Relaxed surfaces of Cd7Ga5Zr20N12 (P3m1)

Miller indices refer to the conventional cell with roughly a = 6.5 Å, c = 19.5 Å. A slab's termination, or an adsorbate's site, needn't be the most stable one. Unless it was free, the lattice is the bulk crystal's, which may come from another functional.

A (0001) slab (7 Cd, 5 Ga, 12 N and 20 Zr atoms), relaxed in r2SCAN with the first 20 atoms held:
44
Lattice="6.5246 0 0 -3.2623 5.6505 0 0 0 32.1593" pbc="T T F"
Zr 1.639 0.946 12.429
Zr 4.886 0.946 12.429
Zr 3.262 3.758 12.429
Zr 0 3.767 12.515
Cd 0 0 14.739
Ga 3.262 0.087 14.747
Ga 1.707 2.782 14.747
Ga 4.818 2.782 14.747
Zr 0 3.767 16.949
Zr 1.638 0.946 17.046
Zr 4.887 0.946 17.046
Zr 3.262 3.759 17.046
N 0 1.899 18.312
N 3.262 1.884 18.311
N -1.617 4.701 18.312
N 1.617 4.701 18.312
Zr 0 0 19.62
Zr -1.625 2.829 19.628
Zr 1.625 2.829 19.628
Zr 0 5.643 19.628
Cd 1.607 0.928 7.525
Cd 4.917 0.928 7.525
Cd 3.262 3.795 7.525
Ga 0 3.767 7.7
Zr -1.63 2.826 9.942
Zr 1.63 2.826 9.942
Zr 0 5.649 9.942
Zr 0 0 9.969
N 0 1.903 11.198
N 3.262 1.884 11.193
N -1.614 4.699 11.198
N 1.614 4.699 11.198
N 1.62 0.936 20.944
N 4.904 0.936 20.944
N 0 3.767 20.928
N 3.262 3.779 20.944
Zr 0 1.89 22.223
Zr 3.262 1.884 22.196
Zr -1.625 4.705 22.223
Zr 1.625 4.705 22.223
Ga 0 0 24.427
Cd 3.262 0.044 24.637
Cd 1.669 2.803 24.637
Cd 4.856 2.803 24.637
